Relaxed point defects in BaTi4P6O24 (R-3)

Each is one defect in a periodic cell, named by the atoms that it adds and removes. Nearby atoms may have rearranged, and its site needn't be the most stable one. Unless it was free, the lattice is the bulk crystal's, which may come from another functional.

N in place of one O atom (Ba3NO71P18Ti12, charge +1), loosely relaxed in r2SCAN:
105
Lattice="0 4.7899 -7.7568 0 9.5798 7.7568 12.4445 7.1848 0" pbc="T T T"
Ti 8.313 9.669 -7.38
O 2.903 6.243 -7.048
O 7.181 8.522 -6.352
O 7.979 11.176 -6.279
O 11.737 10.628 -5.661
O 1.494 4.88 -5.591
O 11.551 13.317 -5.434
O 3.602 5.78 -4.642
O 5.77 7.444 -4.597
O 3.238 8.437 -4.613
O 7.761 12.996 -4.617
Ti 0.005 4.788 -4.293
Ti 4.2 7.204 -3.566
Ti 8.276 14.437 -3.52
O 1.076 3.6 -3.295
O 0.532 6.219 -3.177
O 4.972 10.792 -3.165
O 10.96 11.573 -3.193
O 9.16 13.077 -2.358
O 4.924 5.812 -2.336
O 2.628 7.217 -2.28
O 4.972 8.504 -2.247
O 6.795 14.388 -2.207
O 9.063 15.729 -2.203
P 1.252 2.785 -2.022
P 9.42 6.952 -1.967
P 10.15 11.978 -1.966
P 1.812 12.142 -2.003
P 5.988 4.807 -1.903
P 1.193 6.823 -1.942
P 5.256 9.971 -1.909
P 5.337 14.006 -1.924
P 9.532 17.153 -1.919
O 1.238 10.731 -1.68
O 2.697 2.891 -1.572
O 0.376 8.055 -1.528
O 8.605 8.164 -1.529
O 6.718 10.151 -1.501
O 9.392 10.762 -1.447
O 10.917 17.085 -1.273
O 8.533 17.806 -0.987
O 0.322 3.224 -0.87
O 2.695 12.59 -0.856
O 1.252 5.85 -0.752
O 11.007 12.547 -0.822
O 5.387 12.975 -0.789
O 6.747 5.453 -0.736
O 4.348 10.371 -0.742
Ti 0.236 9.699 -0.608
Ti 8.221 9.655 -0.443
Ba 4.215 7.141 -0.055
Ba 12.336 7.47 -0.033
Ba 8.302 14.146 -0.022
Ti 0.052 4.751 0.372
Ti 4.116 11.998 0.419
O 1.546 8.988 0.648
O 3.921 4.049 0.717
O 7.001 8.581 0.732
O 9.722 9.054 0.772
O 7.959 11.205 0.818
O 5.63 16.236 0.755
O 12.23 18.154 0.771
O 9.867 18.707 1.339
O 1.544 4.301 1.449
O 11.34 10.837 1.391
O 2.881 10.953 1.445
O 3.727 13.562 1.425
O 5.582 11.535 1.513
O 12.075 13.44 1.593
P 2.335 9.586 1.84
P 11.304 18.769 1.839
P 3.007 4.463 1.873
P 7.136 7.589 1.894
P 10.566 9.628 1.914
P 2.954 14.804 1.852
P 6.538 16.794 1.855
P 7.037 11.654 1.964
O 3.471 8.611 2.145
O 7.618 15.737 2.112
O 3.307 5.929 2.2
O 5.713 7.132 2.241
O 9.819 14.431 2.163
O 7.396 13.109 2.26
P 11.201 14.024 2.662
O 1.456 9.731 3.079
O 9.763 10.048 3.133
O 11.413 17.979 3.142
O 7.206 10.838 3.24
O 11.84 15.215 3.332
Ti 4.155 7.248 3.458
Ti 8.275 14.463 3.491
O 10.866 12.892 3.747
Ti 12.407 16.802 4.216
O 2.513 7.205 4.419
N 9.624 13.248 4.425
O 4.751 8.672 4.533
O 8.78 15.969 4.527
O 6.9 14.079 4.663
O 0.865 10.914 5.417
O 10.864 16.942 5.467
O 0.651 8.325 5.623
O 4.53 10.435 6.258
O 5.36 13.071 6.277
O 9.51 15.533 6.946
Ti 4.183 11.996 7.295

N in place of one O atom (Ba3NO71P18Ti12, charge +3), loosely relaxed in r2SCAN:
105
Lattice="0 4.7899 -7.7568 0 9.5798 7.7568 12.4445 7.1848 0" pbc="T T T"
Ti 8.25 9.673 -7.273
O 2.918 6.104 -6.992
O 7.07 8.512 -6.314
O 7.927 11.153 -6.212
O 11.593 10.698 -5.596
O 1.476 4.777 -5.549
O 11.641 13.389 -5.463
O 3.587 5.674 -4.577
O 3.345 8.358 -4.625
O 7.688 12.965 -4.568
O 5.877 7.166 -4.505
Ti 0.008 4.829 -4.258
Ti 4.175 7.126 -3.521
Ti 8.256 14.363 -3.523
O 1.085 3.644 -3.223
O 0.491 6.295 -3.166
O 5.05 10.7 -3.188
O 10.984 11.575 -3.162
O 2.612 7.295 -2.308
O 5.05 8.416 -2.253
O 9.194 13.085 -2.347
O 9.086 15.774 -2.251
O 4.721 5.732 -2.152
O 6.86 14.307 -2.092
P 1.217 2.806 -1.965
P 1.791 12.076 -1.951
P 9.373 6.848 -1.887
P 1.195 6.859 -1.937
P 5.307 9.889 -1.916
P 10.174 11.972 -1.945
P 5.382 13.935 -1.884
P 9.455 17.184 -1.927
P 5.817 4.751 -1.776
O 8.579 8.094 -1.564
O 10.923 17.388 -1.635
O 2.667 2.761 -1.531
O 0.417 8.105 -1.451
O 6.755 10.101 -1.481
O 1.197 10.707 -1.521
O 9.402 10.752 -1.453
O 4.561 15.149 -1.475
O 8.509 17.83 -0.979
O 0.333 3.285 -0.797
O 1.313 5.845 -0.796
O 4.367 10.296 -0.771
O 2.654 12.586 -0.806
O 10.998 12.557 -0.782
O 5.339 12.879 -0.764
O 6.72 5.419 -0.741
O 9.509 5.942 -0.668
Ti 12.408 16.917 -0.602
Ti 8.264 9.641 -0.442
Ba 4.134 7.218 -0.008
Ba 12.321 7.327 0.006
Ba 8.739 14.156 0.05
Ti 0.109 4.757 0.408
Ti 4.101 11.933 0.384
O 3.894 3.963 0.709
O 9.803 9.095 0.734
O 11.208 15.743 0.668
O 12.124 18.346 0.692
O 7.054 8.58 0.756
O 7.982 11.196 0.827
O 5.621 16.124 0.811
O 1.106 8.778 1.135
O 2.721 10.735 1.261
O 12.377 13.637 1.392
O 9.77 18.672 1.45
O 1.552 4.263 1.519
O 11.309 10.967 1.476
O 5.582 11.505 1.533
O 3.697 13.409 1.511
P 12.206 15.101 1.629
P 3.034 4.405 1.885
P 7.087 7.589 1.912
P 10.61 9.668 1.912
P 2.947 14.675 1.919
P 6.522 16.737 1.862
P 11.238 18.829 1.864
P 7.038 11.624 1.955
O 7.752 15.764 2.037
P 2.282 9.552 2.061
O 3.346 5.864 2.219
O 5.659 7.157 2.215
O 3.361 8.517 2.226
O 7.434 13.118 2.239
O 9.745 9.976 3.13
O 11.977 15.383 3.089
O 11.486 18.003 3.123
O 7.232 10.86 3.264
O 1.603 9.882 3.358
Ti 4.167 7.155 3.525
O 10.29 13.128 3.467
Ti 7.795 14.552 3.506
N 9.328 13.239 4.193
Ti 12.378 16.864 4.306
O 2.556 7.056 4.516
O 4.828 8.594 4.554
O 6.554 14.019 4.64
O 8.7 15.669 4.694
O 10.793 16.78 5.419
O 0.683 10.969 5.509
O 0.651 8.271 5.56
O 5.341 12.972 6.405
Ti 4.129 11.868 7.351

N in place of one O atom (Ba3NO71P18Ti12, atomic moments summing to 0.7 μB), loosely relaxed in r2SCAN:
105
Lattice="0 4.7899 -7.7568 0 9.5798 7.7568 12.4445 7.1848 0" pbc="T T T"
Ti 8.26 9.58 -7.345
O 2.9 6.164 -6.987
O 7.106 8.504 -6.293
O 7.949 11.129 -6.287
O 1.54 4.685 -5.549
O 11.556 10.705 -5.454
O 11.762 13.344 -5.533
O 3.557 5.731 -4.569
O 5.682 7.403 -4.586
O 3.174 8.411 -4.561
O 7.759 12.921 -4.575
Ti 0.026 4.796 -4.232
Ti 4.143 7.185 -3.513
Ti 8.32 14.378 -3.511
O 0.982 3.536 -3.201
O 0.649 6.231 -3.207
O 5.137 10.77 -3.184
O 2.627 11.76 -3.21
O 10.948 11.794 -3.143
O 4.857 5.809 -2.24
O 2.642 7.264 -2.199
O 5.009 8.485 -2.245
O 9.01 13.014 -2.222
O 6.773 14.444 -2.222
O 9.147 15.68 -2.232
P 1.158 2.751 -1.902
P 5.936 4.77 -1.934
P 1.202 6.821 -1.91
P 9.461 6.817 -1.92
P 5.345 9.942 -1.917
P 1.814 11.949 -1.93
P 10.111 12.002 -1.889
P 5.334 14.011 -1.928
P 9.477 17.14 -1.917
O 2.618 2.864 -1.466
O 0.348 8.004 -1.5
O 8.658 8.038 -1.483
O 6.805 10.067 -1.485
O 1.214 10.603 -1.544
O 9.494 10.666 -1.483
O 10.936 17.274 -1.488
O 0.235 3.246 -0.786
O 6.783 5.351 -0.786
O 1.263 5.796 -0.772
O 4.424 10.374 -0.768
O 2.649 12.513 -0.774
O 5.391 12.975 -0.798
O 8.553 17.575 -0.772
O 10.921 12.583 -0.724
Ti 0.007 9.585 -0.459
Ti 8.327 9.593 -0.437
Ba 4.205 7.196 -0.016
Ba 8.35 14.394 -0.011
Ba 12.393 21.482 0.001
Ti 0.014 4.801 0.436
Ti 4.168 11.976 0.422
O 11.174 15.721 0.729
N 12.114 18.434 0.674
O 3.912 3.956 0.779
O 7.07 8.574 0.765
O 9.82 9.009 0.772
O 1.444 9.088 0.815
O 8.068 11.162 0.772
O 5.651 16.172 0.756
O 1.533 4.316 1.475
O 3 10.914 1.5
O 11.292 10.909 1.491
O 5.685 11.495 1.468
O 3.825 13.528 1.472
O 12.123 13.532 1.497
O 9.778 18.673 1.51
P 2.99 4.426 1.91
P 7.143 7.559 1.91
P 2.352 9.605 1.939
P 10.672 9.582 1.913
P 7.141 11.614 1.906
P 2.973 14.719 1.906
P 11.283 14.741 1.899
P 6.489 16.753 1.898
P 11.218 18.828 1.974
O 3.358 5.882 2.209
O 5.705 7.142 2.228
O 3.417 8.539 2.202
O 7.488 13.075 2.21
O 9.853 14.312 2.249
O 7.591 15.738 2.214
O 1.585 9.846 3.239
O 9.861 9.81 3.19
O 7.338 10.803 3.185
O 11.906 15.356 3.151
O 11.489 18.001 3.224
Ti 4.167 7.189 3.503
Ti 8.299 14.372 3.5
Ti 0.02 9.574 4.269
O 4.743 8.654 4.538
O 9.268 13.164 4.568
O 6.748 14.117 4.553
O 8.833 15.831 4.568
O 0.717 8.187 5.525
O 10.904 16.792 5.518
O 0.799 10.868 5.581
O 4.489 10.414 6.265
O 5.308 13.035 6.264
O 9.523 15.376 6.982
Ti 4.135 11.957 7.322

N in place of one O atom (Ba3NO71P18Ti12, charge +2, atomic moments summing to 0.8 μB), loosely relaxed in r2SCAN:
105
Lattice="0 4.7899 -7.7568 0 9.5798 7.7568 12.4445 7.1848 0" pbc="T T T"
Ti 8.331 9.679 -7.371
O 2.895 6.257 -7.051
O 7.182 8.522 -6.373
O 7.984 11.161 -6.286
O 11.739 10.641 -5.683
O 1.502 4.9 -5.568
O 11.547 13.311 -5.452
O 3.623 5.797 -4.645
O 5.751 7.494 -4.597
O 3.209 8.447 -4.604
O 7.747 12.942 -4.618
Ti 12.437 11.984 -4.3
Ti 4.172 7.227 -3.555
Ti 8.258 14.364 -3.543
O 1.069 3.622 -3.29
O 0.487 6.237 -3.175
O 4.998 10.803 -3.172
O 10.946 11.56 -3.209
O 9.135 13.037 -2.359
O 4.914 5.842 -2.306
O 2.604 7.204 -2.29
O 4.939 8.52 -2.239
O 6.789 14.397 -2.224
O 9.06 15.698 -2.211
P 1.261 2.809 -2.023
P 10.143 11.947 -1.975
P 1.813 12.149 -2.01
P 5.983 4.836 -1.901
P 1.169 6.819 -1.943
P 9.469 6.921 -1.941
P 5.255 9.981 -1.911
P 5.325 14.029 -1.935
P 9.549 17.07 -1.832
O 1.234 10.741 -1.666
O 2.7 2.934 -1.567
O 8.58 8.1 -1.573
O 0.377 8.059 -1.502
O 6.722 10.128 -1.504
O 9.397 10.718 -1.464
O 10.922 17.052 -1.211
O 8.538 17.81 -1.009
O 0.317 3.212 -0.869
O 2.681 12.616 -0.858
O 6.797 5.467 -0.766
O 1.23 5.837 -0.76
O 10.993 12.522 -0.83
O 5.389 13.011 -0.785
O 4.357 10.409 -0.747
Ti 0.281 9.692 -0.57
Ti 8.224 9.617 -0.468
Ba 4.165 7.162 -0.041
Ba 12.401 7.465 -0.024
Ba 8.255 14.053 -0.039
Ti 0.042 4.725 0.357
Ti 4.113 12.03 0.412
O 3.917 4.054 0.731
O 7.007 8.566 0.726
O 1.592 8.992 0.658
O 9.711 9.037 0.756
O 7.956 11.189 0.798
O 5.613 16.237 0.756
O 12.246 18.141 0.792
O 9.874 18.684 1.347
O 1.533 4.307 1.438
O 11.315 10.835 1.388
O 3.727 13.585 1.419
O 2.897 10.976 1.452
O 5.591 11.582 1.508
O 12.052 13.433 1.598
P 11.313 18.778 1.843
P 2.993 4.472 1.878
P 7.119 7.563 1.877
P 2.371 9.608 1.854
P 10.552 9.613 1.898
P 2.958 14.825 1.857
P 6.492 16.832 1.851
P 7.043 11.61 1.959
O 7.573 15.75 2.121
O 3.289 5.939 2.203
O 5.702 7.105 2.217
O 3.502 8.635 2.162
O 9.787 14.407 2.162
O 7.469 13.047 2.318
P 11.2 14.101 2.614
O 1.475 9.748 3.082
O 9.745 10.025 3.122
O 7.185 10.762 3.211
O 11.43 18.019 3.166
O 11.83 15.277 3.28
Ti 8.178 14.52 3.421
Ti 4.158 7.245 3.458
O 10.908 13.006 3.872
Ti 12.441 16.858 4.225
O 2.522 7.189 4.422
N 9.684 13.161 4.425
O 4.739 8.676 4.533
O 6.849 14.126 4.615
O 8.9 15.809 4.562
O 0.902 10.927 5.417
O 10.889 16.963 5.486
O 0.648 8.325 5.588
O 4.529 10.465 6.244
O 5.376 13.095 6.291
O 9.579 15.528 6.99
Ti 4.173 12.019 7.291

N in place of one O atom (Ba6NO143P36Ti24, charge -1), loosely relaxed in r2SCAN:
210
Lattice="4.1482 11.9747 -7.7568 12.4445 2.3949 7.7568 12.4445 -2.3949 -7.7568" pbc="T T T"
O 18.129 9.506 -13.288
O 15.726 8.286 -13.211
O 15.593 6.003 -12.299
O 11.881 10.523 -12.329
O 20.173 10.511 -12.325
Ti 16.581 9.57 -12.008
O 17.574 8.367 -10.94
O 15.057 9.363 -10.916
O 15.058 4.839 -9.964
O 17.414 6.091 -9.974
O 13.148 10.608 -9.968
O 21.446 10.603 -9.98
P 13.62 4.416 -9.659
P 9.476 7.544 -9.68
P 17.766 7.548 -9.668
P 14.242 9.584 -9.651
P 22.54 9.575 -9.667
O 12.789 5.625 -9.237
O 10.936 7.653 -9.247
O 19.226 7.655 -9.233
O 21.91 8.25 -9.239
O 13.616 8.258 -9.228
O 6.804 10.13 -8.553
O 12.692 0.814 -8.517
O 10.953 2.963 -8.524
O 13.692 3.402 -8.512
O 8.562 7.993 -8.535
O 16.848 7.998 -8.525
O 23.388 10.146 -8.531
O 15.074 10.158 -8.498
O 9.55 10.594 -8.535
O 17.829 10.59 -8.533
O 26.138 10.591 -8.526
Ti 12.442 7.177 -8.188
Ti 20.744 7.177 -8.185
Ba 16.6 4.772 -7.759
Ti 12.441 2.388 -7.319
Ti 8.29 9.574 -7.334
Ti 16.594 9.579 -7.321
Ti 24.911 9.559 -7.315
O 16.331 1.575 -6.985
O 11.2 6.17 -6.987
O 19.493 6.161 -6.985
O 13.945 6.608 -6.989
O 22.236 6.604 -6.98
O 12.189 8.762 -6.984
O 20.486 8.759 -6.986
O 11.267 1.318 -6.269
O 13.954 1.91 -6.267
O 12.096 3.943 -6.269
O 20.401 3.936 -6.274
O 7.144 8.497 -6.276
O 15.425 8.499 -6.272
O 23.712 8.493 -6.276
O 9.809 9.098 -6.281
O 18.112 9.108 -6.276
O 7.949 11.128 -6.285
O 16.251 11.129 -6.269
O 24.555 11.133 -6.281
O 26.381 9.12 -6.232
P 10.652 -0.014 -5.851
P 23.728 12.335 -5.853
P 15.415 2.027 -5.841
P 11.262 5.148 -5.845
P 19.569 5.142 -5.843
P 6.496 7.181 -5.841
P 14.791 7.178 -5.844
P 23.081 7.176 -5.834
P 11.265 9.212 -5.847
P 19.572 9.216 -5.844
P 27.874 9.212 -5.844
P 7.119 12.33 -5.845
P 15.418 12.336 -5.844
O 11.742 -1.045 -5.558
O 7.471 3.491 -5.53
O 15.767 3.482 -5.535
O 9.822 4.724 -5.543
O 18.132 4.709 -5.538
O 15.876 6.144 -5.535
O 24.172 6.145 -5.521
O 7.594 6.166 -5.484
O 11.616 10.672 -5.541
O 19.934 10.672 -5.542
O 13.98 11.913 -5.533
O 22.289 11.911 -5.545
O 9.852 0.211 -4.567
O 18.126 0.234 -4.572
O 7.335 1.218 -4.568
O 15.612 1.208 -4.567
O 3.595 5.724 -4.569
O 11.863 5.729 -4.568
O 20.172 5.721 -4.567
O 5.678 7.438 -4.577
O 13.98 7.412 -4.573
O 22.273 7.414 -4.563
O 11.461 8.402 -4.567
O 19.762 8.403 -4.568
O 16.024 12.924 -4.574
Ti 20.763 11.985 -4.26
Ti 8.302 4.788 -4.241
Ti 16.603 4.786 -4.239
Ti 24.892 4.775 -4.24
Ti 12.435 11.966 -4.244
Ti 8.306 -0.003 -3.514
Ti 16.586 -0.008 -3.511
Ti 4.137 7.193 -3.523
Ti 12.44 7.185 -3.508
Ti 20.721 7.176 -3.499
O 13.007 -0.932 -3.197
O 9.283 3.564 -3.19
O 17.57 3.55 -3.195
O 6.763 4.538 -3.182
O 15.051 4.537 -3.191
O 23.339 4.557 -3.186
O 8.876 6.23 -3.172
O 17.171 6.205 -3.196
O 25.463 6.223 -3.176
O 13.383 10.747 -3.207
O 21.73 10.756 -3.197
O 10.887 11.735 -3.196
O 19.232 11.777 -3.227
O 17.321 12.979 -2.257
O 6.77 0.078 -2.222
O 15.054 0.058 -2.223
O 9.135 1.292 -2.227
O 17.42 1.285 -2.228
O 4.873 5.819 -2.223
O 13.164 5.818 -2.228
O 21.452 5.829 -2.208
O 10.916 7.241 -2.206
O 19.194 7.216 -2.242
O 13.248 8.486 -2.245
O 21.557 8.483 -2.227
P 5.333 -0.358 -1.917
P 13.612 -0.366 -1.92
P 21.913 -0.369 -1.915
P 1.157 2.735 -1.895
P 17.767 2.745 -1.915
P 9.479 2.752 -1.914
P 5.952 4.784 -1.912
P 14.248 4.782 -1.917
P 22.541 4.797 -1.907
P 9.48 6.812 -1.898
P 17.733 6.839 -1.907
P 13.637 9.94 -1.929
P 18.411 11.942 -1.947
O 15.088 10.055 -1.55
O 17.831 10.596 -1.574
O 4.494 0.842 -1.488
O 12.792 0.844 -1.479
O 21.091 0.843 -1.486
O 2.622 2.86 -1.478
O 10.936 2.87 -1.481
O 19.229 2.859 -1.487
O 5.315 3.464 -1.48
O 13.615 3.463 -1.481
O 21.913 3.472 -1.482
O 8.644 8.016 -1.473
O 16.912 8.007 -1.483
O 8.557 3.193 -0.77
O 16.849 3.186 -0.771
O 6.805 5.348 -0.768
O 15.094 5.351 -0.773
O 9.546 5.79 -0.758
O 17.839 5.777 -0.784
O 12.72 10.382 -0.774
Ti 4.139 2.391 -0.433
Ti 12.448 2.393 -0.428
Ti 20.746 2.396 -0.435
Ti 16.598 9.717 -0.363
Ba 8.294 0.014 0.002
Ba 16.599 0.008 -0.005
Ba 12.507 7.214 0.006
Ba 20.672 7.221 0.005
Ba 16.578 14.205 0.015
Ti 8.304 4.78 0.435
Ti 16.608 4.8 0.422
N 16.366 11.19 0.72
O 2.908 1.38 0.775
O 11.196 1.376 0.765
O 19.502 1.386 0.767
O 5.646 1.819 0.767
O 13.945 1.824 0.776
O 22.232 1.822 0.771
O 12.191 3.971 0.776
O 20.487 3.981 0.768
O 15.317 8.544 0.771
O 18.144 8.965 0.766
O 7.123 3.713 1.482
O 15.424 3.722 1.479
O 9.814 4.3 1.492
O 18.113 4.306 1.489
O 16.251 6.329 1.487
P 6.489 2.392 1.911
P 14.799 2.403 1.912
P 11.275 4.426 1.917
P 19.572 4.426 1.913
P 15.422 7.544 1.911
O 7.576 1.362 2.224
O 15.891 1.371 2.215
O 11.622 5.886 2.217
O 13.992 7.095 2.261
O 13.996 2.634 3.192
O 11.48 3.619 3.197
Ti 12.455 2.39 4.254
O 8.852 1.447 4.571
O 17.19 1.462 4.554
O 13.397 5.931 4.577
O 10.909 2.439 5.525
O 13.259 3.667 5.569

Na in place of one Ba atom (Ba2NaO72P18Ti12, charge -1), loosely relaxed in r2SCAN:
105
Lattice="0 4.7899 -7.7568 0 9.5798 7.7568 12.4445 7.1848 0" pbc="T T T"
Ti 8.278 9.583 -7.303
O 2.995 6.229 -6.975
O 7.927 11.156 -6.288
O 7.117 8.531 -6.208
O 1.504 4.749 -5.684
O 11.713 13.271 -5.658
O 11.656 10.649 -5.593
O 3.501 5.69 -4.554
O 5.682 7.316 -4.586
O 3.212 8.382 -4.632
O 7.712 12.956 -4.607
Ti 0.019 4.761 -4.369
Ti 4.129 7.149 -3.535
Ti 8.338 14.369 -3.531
O 1.029 3.541 -3.287
O 0.559 6.223 -3.236
O 5.054 10.735 -3.183
O 10.951 11.702 -3.21
O 2.532 11.766 -3.21
O 2.583 7.281 -2.286
O 9.038 12.985 -2.289
O 4.812 5.814 -2.203
O 4.984 8.457 -2.249
O 6.787 14.412 -2.231
O 9.133 15.669 -2.22
P 1.181 2.784 -1.961
P 1.143 6.845 -1.971
P 10.133 11.962 -1.953
P 5.926 4.802 -1.908
P 9.486 6.816 -1.879
P 5.325 9.914 -1.923
P 1.791 12.001 -1.885
P 5.356 13.98 -1.898
P 9.442 17.13 -1.873
O 0.317 8.063 -1.557
O 6.799 10.053 -1.555
O 2.641 2.871 -1.512
O 8.639 8.019 -1.47
O 9.487 10.653 -1.494
O 1.147 10.687 -1.444
O 10.897 17.262 -1.429
O 0.264 3.344 -0.873
O 1.237 5.876 -0.784
O 2.747 12.501 -0.802
O 10.935 12.571 -0.789
O 6.736 5.341 -0.729
O 4.449 10.331 -0.735
O 5.444 12.968 -0.748
O 8.507 17.537 -0.729
Ti 8.293 9.59 -0.451
Ti 12.429 16.755 -0.414
Ba 4.062 7.251 -0.008
Ba 8.38 14.301 -0.001
Ti 0.015 4.797 0.404
Ti 4.151 11.962 0.438
O 3.936 4.016 0.717
O 7.001 8.585 0.737
O 7.995 11.219 0.726
O 5.709 16.213 0.718
O 1.508 8.981 0.78
O 9.697 9.052 0.791
O 11.208 15.677 0.776
O 12.18 18.211 0.862
O 1.548 4.29 1.419
O 11.298 10.865 1.434
O 2.957 10.9 1.483
O 5.645 11.499 1.544
O 3.805 13.533 1.457
O 12.127 13.489 1.546
O 9.803 18.68 1.5
P 3.003 4.425 1.863
P 7.088 7.573 1.888
P 2.312 9.591 1.942
P 10.653 9.551 1.874
P 7.12 11.639 1.913
P 2.959 14.737 1.869
P 6.517 16.752 1.898
P 11.303 14.708 1.962
P 11.262 18.768 1.951
O 3.311 5.886 2.21
O 5.657 7.141 2.22
O 7.46 13.097 2.239
O 7.632 15.742 2.193
O 3.406 8.568 2.28
O 9.861 14.274 2.275
O 9.91 9.788 3.198
O 1.495 9.851 3.201
O 7.389 10.819 3.173
O 11.887 15.33 3.227
O 11.415 18.01 3.275
Ti 4.106 7.184 3.521
Ti 8.315 14.405 3.523
Ti 12.426 16.792 4.36
O 8.943 15.863 4.543
O 4.73 8.599 4.596
O 9.231 13.172 4.621
O 6.762 14.239 4.576
O 0.73 8.282 5.649
O 0.789 10.903 5.584
O 10.94 16.806 5.673
O 5.327 13.023 6.198
O 4.518 10.398 6.277
O 9.45 15.324 6.965
Ti 4.165 11.971 7.292
Na 12.438 16.763 7.744

Na in place of one Ba atom (Ba2NaO72P18Ti12, charge +1), loosely relaxed in r2SCAN:
105
Lattice="0 4.7899 -7.7568 0 9.5798 7.7568 12.4445 7.1848 0" pbc="T T T"
Ti 8.183 9.523 -7.357
O 2.947 6.129 -6.991
O 7.935 11.086 -6.31
O 7.028 8.492 -6.249
O 11.9 13.424 -5.907
O 1.489 4.628 -5.661
O 11.334 12.046 -5.716
O 5.627 7.279 -4.604
O 3.131 8.376 -4.615
O 7.832 12.892 -4.626
O 3.435 5.678 -4.55
O 10.07 14.469 -4.493
Ti 0.124 4.874 -4.231
Ti 4.098 7.138 -3.556
Ti 8.378 14.308 -3.519
O 0.554 6.419 -3.296
O 1.108 3.661 -3.202
O 5.041 10.746 -3.165
O 11.067 11.673 -3.121
O 4.993 8.442 -2.293
O 9.071 12.939 -2.298
O 6.8 14.379 -2.297
O 4.761 5.775 -2.227
O 2.582 7.36 -2.232
O 9.158 15.618 -2.224
P 1.148 6.934 -1.969
P 1.181 2.842 -1.901
P 5.863 4.762 -1.907
P 5.33 9.891 -1.938
P 10.153 11.92 -1.927
P 1.905 12.073 -1.94
P 5.371 13.952 -1.918
P 9.422 17.089 -1.888
P 9.496 6.755 -1.848
O 6.815 10.015 -1.59
O 2.629 2.813 -1.467
O 0.28 8.109 -1.515
O 9.504 10.604 -1.525
O 1.178 10.765 -1.531
O 4.542 15.156 -1.484
O 8.688 7.978 -1.42
O 10.865 17.226 -1.364
O 1.185 5.889 -0.857
O 0.279 3.4 -0.798
O 2.866 12.466 -0.842
O 5.505 12.953 -0.754
O 8.429 17.498 -0.796
O 6.67 5.33 -0.728
O 4.492 10.281 -0.713
O 10.894 12.546 -0.732
Ti 8.283 9.577 -0.491
Ti 0.108 9.708 -0.547
Ba 4.207 7.253 -0.017
Na 0.063 14.163 -0.016
Ba 8.251 14.229 -0.007
Ti 0.025 4.91 0.383
Ti 4.215 11.926 0.472
O 3.887 3.922 0.741
O 7.061 8.554 0.736
O 1.46 9.076 0.742
O 7.987 11.265 0.651
O 5.687 16.118 0.723
O 9.699 9.172 0.814
O 12.126 18.313 0.815
O 11.125 16.191 1.243
O 12.084 13.833 1.328
O 1.527 4.464 1.442
O 9.685 18.346 1.445
O 2.974 10.901 1.503
O 11.328 10.993 1.537
O 3.83 13.481 1.492
O 5.677 11.442 1.582
P 11.036 17.785 1.74
P 3.001 4.43 1.876
P 7.16 7.541 1.886
P 2.304 9.597 1.932
P 10.635 9.691 1.864
P 7.164 11.605 1.898
P 2.939 14.663 1.878
P 6.48 16.704 1.892
P 11.26 14.799 2.136
O 3.432 5.863 2.195
O 5.718 7.165 2.247
O 3.367 8.536 2.226
O 7.613 15.724 2.219
O 7.469 13.057 2.277
O 9.833 14.32 2.268
O 7.534 10.737 3.097
O 1.459 9.813 3.187
O 11.35 17.826 3.214
Ti 4.165 7.182 3.477
O 11.873 15.198 3.451
Ti 8.266 14.38 3.562
O 2.533 7.011 4.467
Ti 0.025 9.607 4.459
O 4.721 8.587 4.584
O 9.261 13.134 4.599
O 6.737 14.195 4.599
O 8.937 15.832 4.57
O 0.678 11.012 5.55
O 0.863 8.388 5.707
O 10.964 16.717 5.712
O 5.287 12.987 6.217
O 9.428 15.245 6.978
Ti 4.155 11.899 7.324
